Relaxed structures from a DFT study of TaH2Cp adsorbed on N-terminated ε-TaN(10-11)

They can include metastable forms and reference structures, such as a clean host or a free molecule. Learned potentials proposed many of the starting structures, and made any amorphous part.

A slab (C5H7N48Ta49), relaxed in rev-vdW-DF2 with the first 56 atoms held:
109
Lattice="10.7408 0 0 0 10.4199 0 0 0 25" pbc="T T F"
N 3.712 1.023 6
N 9.083 3.628 6
N 3.712 6.233 6
N 9.083 8.838 6
Ta 5.541 0 6.553
Ta 0.17 2.605 6.553
Ta 5.541 5.21 6.553
Ta 0.17 7.815 6.553
Ta 2.224 0 6.961
N 7.594 0.559 6.961
Ta 7.594 2.605 6.961
N 2.224 3.164 6.961
Ta 2.224 5.21 6.961
N 7.594 5.769 6.961
Ta 7.594 7.815 6.961
N 2.224 8.374 6.961
Ta 9.648 0 7.369
Ta 4.277 2.605 7.369
Ta 9.648 5.21 7.369
Ta 4.277 7.815 7.369
N 0.735 1.023 7.922
N 6.106 3.628 7.922
N 0.735 6.233 7.922
N 6.106 8.838 7.922
N 5.292 1.023 8.447
N 10.662 3.628 8.447
N 5.292 6.233 8.447
N 10.662 8.838 8.447
Ta 7.12 0 9
Ta 1.75 2.605 9
Ta 7.12 5.21 9
Ta 1.75 7.815 9
Ta 3.803 0 9.408
N 9.174 0.559 9.408
Ta 9.174 2.605 9.408
N 3.803 3.164 9.408
Ta 3.803 5.21 9.408
N 9.174 5.769 9.408
Ta 9.174 7.815 9.408
N 3.803 8.374 9.408
Ta 0.486 0 9.816
Ta 5.857 2.605 9.816
Ta 0.486 5.21 9.816
Ta 5.857 7.815 9.816
N 2.315 1.023 10.369
N 7.685 3.628 10.369
N 2.315 6.233 10.369
N 7.685 8.838 10.369
N 6.872 1.023 10.894
N 1.501 3.628 10.894
N 6.872 6.233 10.894
N 1.501 8.838 10.894
Ta 8.7 0 11.447
Ta 3.33 2.605 11.447
Ta 8.7 5.21 11.447
Ta 3.33 7.815 11.447
N 5.384 3.151 11.847
Ta 5.389 5.194 11.848
N 0.02 5.779 11.83
N 0.016 0.562 11.855
Ta 0.023 2.602 11.858
Ta 0.016 7.813 11.855
N 5.379 8.358 11.863
Ta 5.396 10.395 11.852
Ta 7.436 2.594 12.264
Ta 2.074 5.193 12.263
Ta 7.431 7.817 12.271
Ta 2.07 10.418 12.276
N 3.913 1.009 12.792
N 9.262 3.633 12.785
N 3.899 6.224 12.797
N 9.269 8.843 12.807
N 8.43 1.017 13.349
N 3.073 3.584 13.342
N 8.396 6.224 13.343
N 3.015 8.794 13.355
Ta 10.357 0.033 13.939
Ta 5 2.594 13.916
Ta 10.276 5.259 13.86
Ta 4.973 7.811 13.942
N 1.655 0.618 14.335
Ta 1.521 2.627 14.3
N 7.013 3.166 14.335
Ta 6.852 5.186 14.264
N 1.6 5.731 14.256
N 6.998 8.406 14.323
Ta 6.879 10.418 14.271
Ta 1.502 7.798 14.382
Ta 3.734 0.017 14.597
Ta 9.11 2.693 14.59
Ta 9.096 7.875 14.605
Ta 3.707 5.176 14.656
N 5.379 0.965 15.163
N 0.022 3.709 15.245
N 5.387 6.166 15.155
N 10.722 8.858 15.172
H 1.395 7.077 16.192
Ta 1.155 5.206 16.258
H 2.998 5.365 16.407
H 10.248 3.142 17.896
H 9.321 5.677 17.964
C 0.095 4.032 18.102
C 10.349 5.366 18.126
C 1.496 4.054 18.347
H 2.155 3.192 18.4
C 0.715 6.224 18.409
H 0.675 7.307 18.489
C 1.871 5.418 18.559
H 2.875 5.778 18.768

A slab (C5H7N48Ta49), relaxed in rev-vdW-DF2 with the first 56 atoms held:
109
Lattice="10.7408 0 0 0 10.4199 0 0 0 25" pbc="T T F"
N 3.712 1.023 6
N 9.083 3.628 6
N 3.712 6.233 6
N 9.083 8.838 6
Ta 5.541 0 6.553
Ta 0.17 2.605 6.553
Ta 5.541 5.21 6.553
Ta 0.17 7.815 6.553
Ta 2.224 0 6.961
N 7.594 0.559 6.961
Ta 7.594 2.605 6.961
N 2.224 3.164 6.961
Ta 2.224 5.21 6.961
N 7.594 5.769 6.961
Ta 7.594 7.815 6.961
N 2.224 8.374 6.961
Ta 9.648 0 7.369
Ta 4.277 2.605 7.369
Ta 9.648 5.21 7.369
Ta 4.277 7.815 7.369
N 0.735 1.023 7.922
N 6.106 3.628 7.922
N 0.735 6.233 7.922
N 6.106 8.838 7.922
N 5.292 1.023 8.447
N 10.662 3.628 8.447
N 5.292 6.233 8.447
N 10.662 8.838 8.447
Ta 7.12 0 9
Ta 1.75 2.605 9
Ta 7.12 5.21 9
Ta 1.75 7.815 9
Ta 3.803 0 9.408
N 9.174 0.559 9.408
Ta 9.174 2.605 9.408
N 3.803 3.164 9.408
Ta 3.803 5.21 9.408
N 9.174 5.769 9.408
Ta 9.174 7.815 9.408
N 3.803 8.374 9.408
Ta 0.486 0 9.816
Ta 5.857 2.605 9.816
Ta 0.486 5.21 9.816
Ta 5.857 7.815 9.816
N 2.315 1.023 10.369
N 7.685 3.628 10.369
N 2.315 6.233 10.369
N 7.685 8.838 10.369
N 6.872 1.023 10.894
N 1.501 3.628 10.894
N 6.872 6.233 10.894
N 1.501 8.838 10.894
Ta 8.7 0 11.447
Ta 3.33 2.605 11.447
Ta 8.7 5.21 11.447
Ta 3.33 7.815 11.447
N 5.382 3.149 11.847
Ta 5.389 5.193 11.849
N 0.018 5.775 11.83
N 0.017 0.558 11.858
Ta 0.026 2.598 11.862
Ta 0.017 7.813 11.859
N 5.381 8.359 11.86
Ta 5.395 10.396 11.851
Ta 2.07 -0.001 12.274
Ta 7.435 2.594 12.265
Ta 2.07 5.192 12.258
Ta 7.434 7.817 12.27
N 3.911 1.014 12.789
N 9.26 3.627 12.785
N 3.901 6.223 12.8
N 9.267 8.842 12.805
N 8.427 1.015 13.348
N 3.067 3.592 13.342
N 8.396 6.216 13.342
N 3.03 8.805 13.349
Ta 10.351 0.031 13.941
Ta 4.993 2.597 13.918
Ta 10.277 5.243 13.861
Ta 4.982 7.811 13.938
N 1.585 5.772 14.228
N 1.647 0.599 14.337
Ta 1.532 2.604 14.323
N 7.005 3.163 14.341
Ta 6.851 5.182 14.266
Ta 1.488 7.809 14.322
N 7.004 8.401 14.322
Ta 6.878 10.415 14.271
Ta 3.732 0.026 14.594
Ta 9.102 2.685 14.595
Ta 9.105 7.861 14.604
Ta 3.692 5.205 14.666
N 5.383 0.969 15.161
N 5.383 6.172 15.154
N 10.738 8.838 15.17
N 0.01 3.693 15.262
H 2.442 3.815 15.786
Ta 1.133 5.228 16.227
H 2.936 5.781 16.343
H 9.241 6.128 17.623
C 10.246 5.816 17.893
H 0.656 7.75 17.943
H 10.025 3.596 18.11
C 0.642 6.671 18.07
C 10.651 4.481 18.177
C 1.287 4.498 18.528
C 1.73 5.853 18.484
H 2.74 6.197 18.69
H 1.892 3.634 18.791

A slab (C5H7N48Ta49), relaxed in rev-vdW-DF2 with the first 56 atoms held:
109
Lattice="10.7408 0 0 0 10.4199 0 0 0 25" pbc="T T F"
N 3.712 1.023 6
N 9.083 3.628 6
N 3.712 6.233 6
N 9.083 8.838 6
Ta 5.541 0 6.553
Ta 0.17 2.605 6.553
Ta 5.541 5.21 6.553
Ta 0.17 7.815 6.553
Ta 2.224 0 6.961
N 7.594 0.559 6.961
Ta 7.594 2.605 6.961
N 2.224 3.164 6.961
Ta 2.224 5.21 6.961
N 7.594 5.769 6.961
Ta 7.594 7.815 6.961
N 2.224 8.374 6.961
Ta 9.648 0 7.369
Ta 4.277 2.605 7.369
Ta 9.648 5.21 7.369
Ta 4.277 7.815 7.369
N 0.735 1.023 7.922
N 6.106 3.628 7.922
N 0.735 6.233 7.922
N 6.106 8.838 7.922
N 5.292 1.023 8.447
N 10.662 3.628 8.447
N 5.292 6.233 8.447
N 10.662 8.838 8.447
Ta 7.12 0 9
Ta 1.75 2.605 9
Ta 7.12 5.21 9
Ta 1.75 7.815 9
Ta 3.803 0 9.408
N 9.174 0.559 9.408
Ta 9.174 2.605 9.408
N 3.803 3.164 9.408
Ta 3.803 5.21 9.408
N 9.174 5.769 9.408
Ta 9.174 7.815 9.408
N 3.803 8.374 9.408
Ta 0.486 0 9.816
Ta 5.857 2.605 9.816
Ta 0.486 5.21 9.816
Ta 5.857 7.815 9.816
N 2.315 1.023 10.369
N 7.685 3.628 10.369
N 2.315 6.233 10.369
N 7.685 8.838 10.369
N 6.872 1.023 10.894
N 1.501 3.628 10.894
N 6.872 6.233 10.894
N 1.501 8.838 10.894
Ta 8.7 0 11.447
Ta 3.33 2.605 11.447
Ta 8.7 5.21 11.447
Ta 3.33 7.815 11.447
N 0.014 0.545 11.847
Ta 0.018 2.589 11.848
N 5.391 3.174 11.83
Ta 5.387 5.208 11.855
N 0.009 5.753 11.863
Ta 0.026 7.79 11.852
N 5.386 8.377 11.855
Ta 5.394 10.417 11.858
Ta 7.444 2.588 12.263
Ta 2.06 5.213 12.271
Ta 7.441 7.813 12.276
Ta 2.066 10.409 12.264
N 3.892 1.028 12.785
N 9.27 3.619 12.797
N 3.899 6.238 12.807
N 9.284 8.824 12.792
N 8.443 0.979 13.342
N 3.026 3.619 13.342
N 3.06 8.832 13.348
N 8.385 6.189 13.355
Ta 4.906 2.654 13.86
Ta 10.344 5.206 13.942
Ta 4.987 7.848 13.939
Ta 10.371 10.409 13.916
Ta 6.891 0.022 14.3
N 1.643 0.561 14.335
Ta 1.482 2.581 14.264
N 6.971 3.126 14.256
N 1.628 5.801 14.323
Ta 1.509 7.813 14.271
N 7.026 8.432 14.335
Ta 6.872 5.193 14.382
Ta 3.739 0.088 14.59
Ta 3.725 5.27 14.605
Ta 9.104 7.832 14.597
Ta 9.078 2.571 14.656
N 5.393 1.104 15.245
N 0.016 3.561 15.155
N 5.352 6.253 15.172
N 0.009 8.78 15.163
H 6.766 4.473 16.191
Ta 6.527 2.601 16.257
H 8.368 2.759 16.407
H 4.939 0.493 17.904
H 3.93 2.998 17.95
C 5.496 1.404 18.107
C 4.966 2.721 18.12
H 7.581 0.633 18.417
C 6.895 1.473 18.356
C 6.043 3.617 18.399
H 5.968 4.698 18.47
C 7.225 2.85 18.559
H 8.216 3.244 18.766

A slab (C5H7N48Ta49), relaxed in rev-vdW-DF2 with the first 56 atoms held:
109
Lattice="10.7408 0 0 0 10.4199 0 0 0 25" pbc="T T F"
N 3.712 1.023 6
N 9.083 3.628 6
N 3.712 6.233 6
N 9.083 8.838 6
Ta 5.541 0 6.553
Ta 0.17 2.605 6.553
Ta 5.541 5.21 6.553
Ta 0.17 7.815 6.553
Ta 2.224 0 6.961
N 7.594 0.559 6.961
Ta 7.594 2.605 6.961
N 2.224 3.164 6.961
Ta 2.224 5.21 6.961
N 7.594 5.769 6.961
Ta 7.594 7.815 6.961
N 2.224 8.374 6.961
Ta 9.648 0 7.369
Ta 4.277 2.605 7.369
Ta 9.648 5.21 7.369
Ta 4.277 7.815 7.369
N 0.735 1.023 7.922
N 6.106 3.628 7.922
N 0.735 6.233 7.922
N 6.106 8.838 7.922
N 5.292 1.023 8.447
N 10.662 3.628 8.447
N 5.292 6.233 8.447
N 10.662 8.838 8.447
Ta 7.12 0 9
Ta 1.75 2.605 9
Ta 7.12 5.21 9
Ta 1.75 7.815 9
Ta 3.803 0 9.408
N 9.174 0.559 9.408
Ta 9.174 2.605 9.408
N 3.803 3.164 9.408
Ta 3.803 5.21 9.408
N 9.174 5.769 9.408
Ta 9.174 7.815 9.408
N 3.803 8.374 9.408
Ta 0.486 0 9.816
Ta 5.857 2.605 9.816
Ta 0.486 5.21 9.816
Ta 5.857 7.815 9.816
N 2.315 1.023 10.369
N 7.685 3.628 10.369
N 2.315 6.233 10.369
N 7.685 8.838 10.369
N 6.872 1.023 10.894
N 1.501 3.628 10.894
N 6.872 6.233 10.894
N 1.501 8.838 10.894
Ta 8.7 0 11.447
Ta 3.33 2.605 11.447
Ta 8.7 5.21 11.447
Ta 3.33 7.815 11.447
N 0.011 0.544 11.847
Ta 0.018 2.588 11.85
N 5.388 3.17 11.829
Ta 5.387 5.208 11.859
N 0.011 5.754 11.86
Ta 0.025 7.791 11.851
N 5.387 8.373 11.858
Ta 5.396 10.413 11.862
Ta 7.441 2.587 12.258
Ta 2.064 5.212 12.27
Ta 7.441 7.814 12.274
Ta 2.065 10.409 12.265
N 3.89 1.022 12.785
N 9.271 3.618 12.8
N 3.897 6.237 12.805
N 9.281 8.829 12.789
N 8.438 0.987 13.342
N 3.026 3.611 13.342
N 8.4 6.2 13.348
N 3.057 8.829 13.348
Ta 4.907 2.638 13.86
Ta 10.353 5.205 13.939
Ta 4.981 7.846 13.941
Ta 10.363 10.412 13.918
N 6.956 3.167 14.227
Ta 6.902 0 14.324
N 1.635 0.558 14.341
Ta 1.48 2.577 14.266
Ta 6.86 5.204 14.322
N 1.634 5.796 14.322
Ta 1.508 7.81 14.271
N 7.018 8.415 14.337
Ta 3.731 0.08 14.595
Ta 3.735 5.255 14.604
Ta 9.103 7.841 14.594
Ta 9.061 2.6 14.666
N 0.012 3.567 15.154
N 5.369 6.232 15.17
N 0.013 8.784 15.161
N 5.379 1.089 15.262
H 7.809 1.209 15.785
Ta 6.501 2.625 16.227
H 8.305 3.173 16.343
H 3.934 3.741 17.622
C 4.903 3.329 17.887
H 6.229 5.144 17.987
H 4.47 1.139 18.053
C 5.178 1.958 18.146
C 6.114 4.069 18.088
C 6.545 1.834 18.51
C 7.117 3.141 18.496
H 8.151 3.384 18.724
H 7.059 0.911 18.765

A slab (C5H7N48Ta49), relaxed in rev-vdW-DF2 with the first 56 atoms held:
109
Lattice="10.7408 0 0 0 10.4199 0 0 0 25" pbc="T T F"
N 3.712 1.023 6
N 9.083 3.628 6
N 3.712 6.233 6
N 9.083 8.838 6
Ta 5.541 0 6.553
Ta 0.17 2.605 6.553
Ta 5.541 5.21 6.553
Ta 0.17 7.815 6.553
Ta 2.224 0 6.961
N 7.594 0.559 6.961
Ta 7.594 2.605 6.961
N 2.224 3.164 6.961
Ta 2.224 5.21 6.961
N 7.594 5.769 6.961
Ta 7.594 7.815 6.961
N 2.224 8.374 6.961
Ta 9.648 0 7.369
Ta 4.277 2.605 7.369
Ta 9.648 5.21 7.369
Ta 4.277 7.815 7.369
N 0.735 1.023 7.922
N 6.106 3.628 7.922
N 0.735 6.233 7.922
N 6.106 8.838 7.922
N 5.292 1.023 8.447
N 10.662 3.628 8.447
N 5.292 6.233 8.447
N 10.662 8.838 8.447
Ta 7.12 0 9
Ta 1.75 2.605 9
Ta 7.12 5.21 9
Ta 1.75 7.815 9
Ta 3.803 0 9.408
N 9.174 0.559 9.408
Ta 9.174 2.605 9.408
N 3.803 3.164 9.408
Ta 3.803 5.21 9.408
N 9.174 5.769 9.408
Ta 9.174 7.815 9.408
N 3.803 8.374 9.408
Ta 0.486 0 9.816
Ta 5.857 2.605 9.816
Ta 0.486 5.21 9.816
Ta 5.857 7.815 9.816
N 2.315 1.023 10.369
N 7.685 3.628 10.369
N 2.315 6.233 10.369
N 7.685 8.838 10.369
N 6.872 1.023 10.894
N 1.501 3.628 10.894
N 6.872 6.233 10.894
N 1.501 8.838 10.894
Ta 8.7 0 11.447
Ta 3.33 2.605 11.447
Ta 8.7 5.21 11.447
Ta 3.33 7.815 11.447
N 5.381 3.149 11.847
Ta 5.389 5.193 11.85
N 0.018 5.775 11.829
N 0.017 0.558 11.858
Ta 0.026 2.598 11.862
Ta 0.017 7.813 11.859
N 5.381 8.359 11.86
Ta 5.395 10.396 11.851
Ta 2.07 0 12.274
Ta 7.435 2.594 12.265
Ta 2.071 5.192 12.257
Ta 7.434 7.817 12.27
N 3.911 1.014 12.789
N 9.26 3.626 12.785
N 3.901 6.223 12.8
N 9.268 8.842 12.805
N 8.427 1.014 13.348
N 3.067 3.592 13.342
N 8.396 6.216 13.342
N 3.03 8.805 13.348
Ta 10.352 0.031 13.941
Ta 4.993 2.597 13.918
Ta 10.277 5.243 13.859
Ta 4.983 7.81 13.939
N 1.585 5.772 14.227
N 1.648 0.6 14.337
Ta 1.531 2.605 14.324
N 7.005 3.163 14.341
Ta 6.85 5.182 14.266
Ta 1.49 7.809 14.322
N 7.004 8.401 14.322
Ta 6.878 10.415 14.271
Ta 3.733 0.026 14.594
Ta 9.101 2.685 14.595
Ta 9.106 7.86 14.605
Ta 3.69 5.205 14.667
N 5.383 0.969 15.161
N 5.382 6.171 15.154
N -0.001 8.837 15.17
N 0.007 3.694 15.262
H 2.437 3.814 15.784
Ta 1.128 5.23 16.227
H 2.933 5.776 16.344
H 9.359 6.495 17.624
C 10.297 6.013 17.885
H 9.715 3.857 18.008
H 0.998 7.733 18.025
C 10.477 4.624 18.122
C 0.812 6.666 18.106
C 1.089 4.401 18.494
C 1.748 5.666 18.505
H 1.536 3.441 18.74
H 2.793 5.835 18.746
